Relaxed structures from a DFT study of an adlayer of CN on Si-terminated Mo3Si(110)

They can include metastable forms and reference structures, such as a clean host or a free molecule. Learned potentials proposed many of the starting structures, and made any amorphous part.

A slab (C20Mo48N20Si24), relaxed in rev-vdW-DF2 with the first 32 atoms held:
112
Lattice="11.9807 0 0 -3.9936 11.2955 0 0 0 22.5" pbc="T T F"
Si 5.99 0 6
Si 9.984 1.412 6
Si 1.997 2.824 6
Si 5.99 4.236 6
Si -1.997 5.648 6
Si 1.997 7.06 6
Si 5.99 8.472 6
Si -1.997 9.884 6
Mo 0.499 0.706 6.865
Mo 3.494 0.706 6.865
Mo -0.499 3.53 6.865
Mo 8.486 3.53 6.865
Mo 4.493 6.354 6.865
Mo 7.488 6.354 6.865
Mo 0.499 9.178 6.865
Mo 3.494 9.178 6.865
Mo 7.987 0.706 7.729
Mo 5.99 2.118 7.729
Mo 3.994 3.53 7.729
Mo 1.997 4.942 7.729
Mo 0 6.354 7.729
Mo -1.997 7.766 7.729
Mo 7.987 9.178 7.729
Mo 5.99 10.589 7.729
Mo 1.498 2.118 8.594
Mo 10.483 2.118 8.594
Mo 6.489 4.942 8.594
Mo 9.485 4.942 8.594
Mo 2.496 7.766 8.594
Mo 5.491 7.766 8.594
Mo -1.498 10.589 8.594
Mo 1.498 10.589 8.594
Si 0.003 4.242 9.429
Si 3.983 5.667 9.437
Si 8.005 7.071 9.431
Si -0.024 8.45 9.401
Si 4.052 9.893 9.418
Si 3.981 1.44 9.467
Si 7.976 2.812 9.457
Si -3.987 11.283 9.464
Mo 6.486 0.754 10.323
Mo 5.448 3.513 10.334
Mo 2.517 3.602 10.318
Mo -1.448 6.411 10.35
Mo 6.536 9.213 10.348
Mo 9.424 0.669 10.41
Mo 1.465 6.337 10.367
Mo -2.468 9.172 10.39
Mo 2.043 9.151 10.933
Mo -0.013 2.078 11.106
Mo 9.94 3.546 11.109
Mo 8.009 4.942 11.121
Mo 5.978 6.374 11.119
Mo 0.037 10.592 11.07
Mo 2.019 0.715 11.189
Mo 3.957 7.717 11.226
Mo 7.381 2.286 12.132
Mo 3.626 4.994 12.147
Mo 8.455 7.721 12.149
Mo 7.539 10.682 12.113
Mo 4.439 2.108 12.181
Mo 0.449 4.786 12.175
Mo -0.449 7.941 12.205
Mo 4.226 10.54 12.169
N 0.887 9.357 12.66
C 1.758 10.342 12.676
Si 2.054 2.858 12.805
Si -1.939 5.749 12.819
Si 5.877 8.579 12.8
N 10.607 2.287 12.864
C -0.682 3.347 12.875
N 6.686 5.196 12.902
C 7.398 6.244 12.902
C -1.36 11.174 12.975
C 3.166 7.589 13.117
Si 6.094 0.629 13.534
Si 9.572 0.994 13.533
Si 5.655 3.917 13.566
C 8.126 2.369 14.042
C -2.957 8.395 13.981
C 0.876 5.101 14.113
N -1.166 10.859 14.133
N 10.984 0.192 14.166
C 3.749 5.158 14.179
C 4.532 10.46 14.226
C 8.053 10.879 14.2
C 4.298 2.135 14.273
N 2.812 7.741 14.255
C -0.107 7.759 14.271
C 1.561 2.2 14.508
C 5.923 7.964 14.539
C 9.788 5.342 14.591
N 8.881 2.029 14.928
N -2.607 8.837 15.031
C 5.94 0.058 15.28
N 1.383 1.402 15.344
C 6.234 4.066 15.306
N 1.124 5.326 15.256
N 3.583 5.574 15.288
N 0.501 7.716 15.278
Si -2.428 10.635 15.33
N 4.18 2.26 15.442
N 4.712 10.465 15.396
Si 2.141 6.77 15.591
N 6.034 7.515 15.611
N 9.728 5.102 15.731
N 1.672 10.762 16.245
N 6.724 4.192 16.356
C -2.053 10.625 17.105
C 2.487 7.295 17.286
N -1.855 10.603 18.25
N 2.712 7.619 18.379

A slab (C20Mo48N20Si24), relaxed in rev-vdW-DF2 with the first 32 atoms held:
112
Lattice="11.9807 0 0 -3.9936 11.2955 0 0 0 22.5" pbc="T T F"
Si 5.99 0 6
Si 9.984 1.412 6
Si 1.997 2.824 6
Si 5.99 4.236 6
Si -1.997 5.648 6
Si 1.997 7.06 6
Si 5.99 8.472 6
Si -1.997 9.884 6
Mo 0.499 0.706 6.865
Mo 3.494 0.706 6.865
Mo -0.499 3.53 6.865
Mo 8.486 3.53 6.865
Mo 4.493 6.354 6.865
Mo 7.488 6.354 6.865
Mo 0.499 9.178 6.865
Mo 3.494 9.178 6.865
Mo 7.987 0.706 7.729
Mo 5.99 2.118 7.729
Mo 3.994 3.53 7.729
Mo 1.997 4.942 7.729
Mo 0 6.354 7.729
Mo -1.997 7.766 7.729
Mo 7.987 9.178 7.729
Mo 5.99 10.589 7.729
Mo 1.498 2.118 8.594
Mo 10.483 2.118 8.594
Mo 6.489 4.942 8.594
Mo 9.485 4.942 8.594
Mo 2.496 7.766 8.594
Mo 5.491 7.766 8.594
Mo -1.498 10.589 8.594
Mo 1.498 10.589 8.594
Si 11.968 0.003 9.408
Si 7.98 2.799 9.445
Si -0.017 4.235 9.441
Si 3.999 5.65 9.418
Si 7.993 7.087 9.446
Si -0.032 8.451 9.414
Si 4.023 1.449 9.472
Si 4.018 9.911 9.456
Mo 2.506 3.582 10.33
Mo -1.46 6.42 10.35
Mo -2.494 9.13 10.332
Mo 6.528 9.235 10.344
Mo 9.432 0.654 10.409
Mo 6.495 0.772 10.422
Mo 5.459 3.522 10.362
Mo 1.498 6.33 10.351
Mo 2.01 9.082 10.921
Mo 1.985 0.795 11.08
Mo -0.017 2.071 11.127
Mo 8.043 4.992 11.081
Mo 5.988 6.407 11.137
Mo 4.004 7.746 11.112
Mo 0 10.609 11.083
Mo 9.923 3.497 11.157
Mo 7.796 10.569 12.03
Mo 7.387 2.452 12.103
Mo 0.429 4.844 12.143
Mo 3.606 5.107 12.055
Mo 8.488 7.691 12.304
Mo -0.442 7.995 12.297
Mo 4.102 10.377 12.319
Mo 4.308 2.218 12.467
N 0.921 9.456 12.641
C 1.797 10.461 12.6
C 3.343 0.563 12.825
C -0.654 3.334 12.81
Si 5.99 8.601 12.826
N -1.44 10.873 12.8
N 6.733 5.099 12.888
Si -1.892 5.775 12.871
C 7.415 6.164 12.869
N 10.8 2.185 13.038
Si 1.984 3.021 12.956
Si 6.197 0.757 13.507
Si 5.456 4.121 13.624
Si -2.151 9.476 13.681
C 3.396 9.032 13.761
C 8.357 2.74 13.946
C 0.928 5.374 14.031
C 3.749 5.712 13.995
C 7.853 10.983 13.977
C 4.859 11.119 14.02
C -0.085 7.932 14.303
C 8.637 7.889 14.385
C 3.989 2.453 14.531
C 5.867 8.27 14.636
C 1.058 2.743 14.703
C 10.028 5.376 14.67
N 2.878 8.47 14.661
Si 10.532 1.617 14.799
N 9.106 2.732 14.88
N 9.29 0.318 15.015
N 11.667 0.202 15.051
N 1.224 5.652 15.149
N 3.608 6.152 15.099
C 6.151 0.365 15.299
N 0.062 2.587 15.319
N 0.501 7.988 15.334
C -1.666 10.186 15.314
C 6.06 4.285 15.35
N 3.651 2.6 15.649
Si 2.136 7.142 15.636
N 8.756 7.971 15.556
N -1.825 5.181 15.812
N 5.746 8.116 15.785
N -1.279 10.76 16.25
N 6.167 0.027 16.413
N 6.591 4.435 16.376
C 2.39 7.354 17.415
N 2.541 7.476 18.56

A slab (C20Mo48N20Si24), relaxed in rev-vdW-DF2 with the first 32 atoms held:
112
Lattice="11.9807 0 0 -3.9936 11.2955 0 0 0 22.5" pbc="T T F"
Si 5.99 0 6
Si 9.984 1.412 6
Si 1.997 2.824 6
Si 5.99 4.236 6
Si -1.997 5.648 6
Si 1.997 7.06 6
Si 5.99 8.472 6
Si -1.997 9.884 6
Mo 0.499 0.706 6.865
Mo 3.494 0.706 6.865
Mo -0.499 3.53 6.865
Mo 8.486 3.53 6.865
Mo 4.493 6.354 6.865
Mo 7.488 6.354 6.865
Mo 0.499 9.178 6.865
Mo 3.494 9.178 6.865
Mo 7.987 0.706 7.729
Mo 5.99 2.118 7.729
Mo 3.994 3.53 7.729
Mo 1.997 4.942 7.729
Mo 0 6.354 7.729
Mo -1.997 7.766 7.729
Mo 7.987 9.178 7.729
Mo 5.99 10.589 7.729
Mo 1.498 2.118 8.594
Mo 10.483 2.118 8.594
Mo 6.489 4.942 8.594
Mo 9.485 4.942 8.594
Mo 2.496 7.766 8.594
Mo 5.491 7.766 8.594
Mo -1.498 10.589 8.594
Mo 1.498 10.589 8.594
Si 7.935 2.794 9.441
Si 0.056 4.242 9.43
Si 3.976 5.618 9.443
Si 8.029 7.116 9.381
Si 4.034 9.939 9.388
Si 3.989 1.39 9.476
Si -0.004 8.46 9.47
Si 7.976 11.266 9.454
Mo 5.461 3.516 10.345
Mo 6.499 9.201 10.331
Mo 9.423 0.717 10.393
Mo 6.467 0.79 10.391
Mo 2.604 3.58 10.4
Mo 1.511 6.271 10.421
Mo -1.471 6.404 10.356
Mo -2.543 9.081 10.475
Mo 9.944 3.587 10.961
Mo 7.975 4.995 10.971
Mo 6.021 6.377 10.951
Mo 2.146 9.188 11.029
Mo 1.961 0.693 11.087
Mo -0.005 2.097 11.1
Mo 4.037 7.759 11.082
Mo -0.013 10.464 11.258
Mo 0.418 4.698 12.116
Mo 4.332 10.444 12.086
Mo 7.404 10.726 12.108
Mo 4.448 1.983 12.296
Mo -0.673 7.609 12.308
Mo 7.561 2.424 12.382
Mo 8.224 7.618 12.353
Mo 3.761 5.154 12.46
C 0.802 9.205 12.67
Si 2.007 2.777 12.8
C 10.899 2.913 12.803
Si 6.153 0.085 12.946
C 3.262 0.545 12.896
N -1.432 4.194 12.872
C 5.21 6.371 12.922
N 1.43 8.085 12.863
N -1.482 10.818 12.901
C 7.923 4.257 12.95
N 6.11 7.284 12.989
N 8.313 5.486 13.085
Si 9.963 1.321 13.229
Si 5.929 9.081 13.419
Si 5.733 3.796 13.644
Si -1.917 5.744 13.589
Si -2.4 9.519 13.718
Si 2.414 6.871 13.765
C 8.03 10.845 14.042
C 4.121 10.533 14.14
C 1.099 5.686 14.302
C 7.537 2.133 14.423
C 4.592 2.266 14.365
N 0.476 4.69 14.426
C 8.428 7.831 14.393
C 1.682 2.339 14.549
N 3.502 4.968 14.492
C 1.383 10.845 14.54
C -1.022 8.65 14.616
N -0.35 7.709 14.849
N -3.212 10.607 14.971
C 10.205 1.265 15.06
C 6.284 4.763 15.106
C 5.942 8.802 15.236
C 2.835 7.742 15.31
N 4.003 10.672 15.307
C 9.984 5.36 15.382
N 4.618 2.398 15.54
N 0.732 10.565 15.469
N 7.469 2.11 15.598
N 8.609 7.847 15.561
N 1.537 2.006 15.657
C 3.372 4.899 15.686
N 6.675 5.487 15.931
N 10.549 1.285 16.175
N 2.868 8.235 16.364
N 5.939 8.566 16.377
N 9.926 4.978 16.48

A slab (C20Mo48N20Si24), relaxed in rev-vdW-DF2 with the first 32 atoms held:
112
Lattice="11.9807 0 0 -3.9936 11.2955 0 0 0 22.5" pbc="T T F"
Si 5.99 0 6
Si 9.984 1.412 6
Si 1.997 2.824 6
Si 5.99 4.236 6
Si -1.997 5.648 6
Si 1.997 7.06 6
Si 5.99 8.472 6
Si -1.997 9.884 6
Mo 0.499 0.706 6.865
Mo 3.494 0.706 6.865
Mo -0.499 3.53 6.865
Mo 8.486 3.53 6.865
Mo 4.493 6.354 6.865
Mo 7.488 6.354 6.865
Mo 0.499 9.178 6.865
Mo 3.494 9.178 6.865
Mo 7.987 0.706 7.729
Mo 5.99 2.118 7.729
Mo 3.994 3.53 7.729
Mo 1.997 4.942 7.729
Mo 0 6.354 7.729
Mo -1.997 7.766 7.729
Mo 7.987 9.178 7.729
Mo 5.99 10.589 7.729
Mo 1.498 2.118 8.594
Mo 10.483 2.118 8.594
Mo 6.489 4.942 8.594
Mo 9.485 4.942 8.594
Mo 2.496 7.766 8.594
Mo 5.491 7.766 8.594
Mo -1.498 10.589 8.594
Mo 1.498 10.589 8.594
Si 7.943 2.771 9.429
Si 0.032 4.25 9.411
Si 3.949 5.601 9.394
Si 8.017 7.07 9.413
Si -0.015 8.446 9.421
Si 3.996 9.921 9.432
Si -3.981 11.275 9.419
Si 3.958 1.376 9.47
Mo 1.453 6.254 10.333
Mo -2.554 9.118 10.327
Mo 6.528 9.239 10.342
Mo 9.464 0.69 10.392
Mo 5.466 3.434 10.358
Mo -1.465 6.392 10.432
Mo 6.51 0.719 10.476
Mo 2.577 3.532 10.49
Mo 0.012 2.129 10.993
Mo 9.905 3.549 10.961
Mo 7.96 4.894 11.028
Mo 5.938 6.393 10.969
Mo 3.954 7.752 11.087
Mo 1.989 9.114 11.108
Mo 1.927 0.662 11.228
Mo -0.032 10.513 11.172
Mo 4.535 1.845 12.082
Mo 3.748 5.05 12.144
Mo -0.378 7.896 12.143
Mo 4.44 10.375 12.1
Mo 0.171 4.801 12.209
Mo 8.354 7.526 12.231
Mo 7.492 10.693 12.163
Mo 7.766 2.146 12.403
C 10.296 2.013 12.528
N -0.865 3.067 12.626
C 6.185 5.051 12.635
N 7.102 5.978 12.69
Si 2.033 6.923 12.77
Si 5.895 8.471 12.825
Si -2.104 9.789 12.828
C 0.872 10.411 13.026
C 1.465 1.458 13.079
Si -1.825 5.984 13.201
Si 5.714 3.483 13.479
Si 9.7 0.636 13.63
N 8.516 3.697 13.735
C 4.193 10.036 14.039
C 4.011 1.773 14.086
C 9.147 4.628 14.08
C 3.268 4.66 14.09
C 7.077 1.311 14.156
N 1.223 1.81 14.202
C 0.318 4.568 14.231
C -0.661 7.416 14.181
N 1.139 10.352 14.194
C 7.331 10.453 14.238
C 8.39 7.615 14.299
C 5.463 7.54 14.369
C 2.078 7.547 14.549
C -1.777 10.114 14.611
N 6.643 0.793 15.133
N 3.522 1.879 15.161
N 2.927 4.263 15.159
N 4.983 6.856 15.183
N 3.923 9.922 15.212
C 9.771 1.367 15.311
C 5.95 3.807 15.271
N 0.484 4.02 15.268
N -0.862 6.984 15.27
N 2.035 8.352 15.396
N 7.193 10.261 15.395
Si 1.916 2.815 15.511
N 8.306 7.506 15.466
Si 2.233 10.315 15.556
N -1.455 10.401 15.693
N 9.87 1.985 16.294
N 6.18 3.997 16.396
C 1.619 2.301 17.22
C 1.602 10.489 17.239
N 1.431 1.982 18.32
N 1.229 10.616 18.331
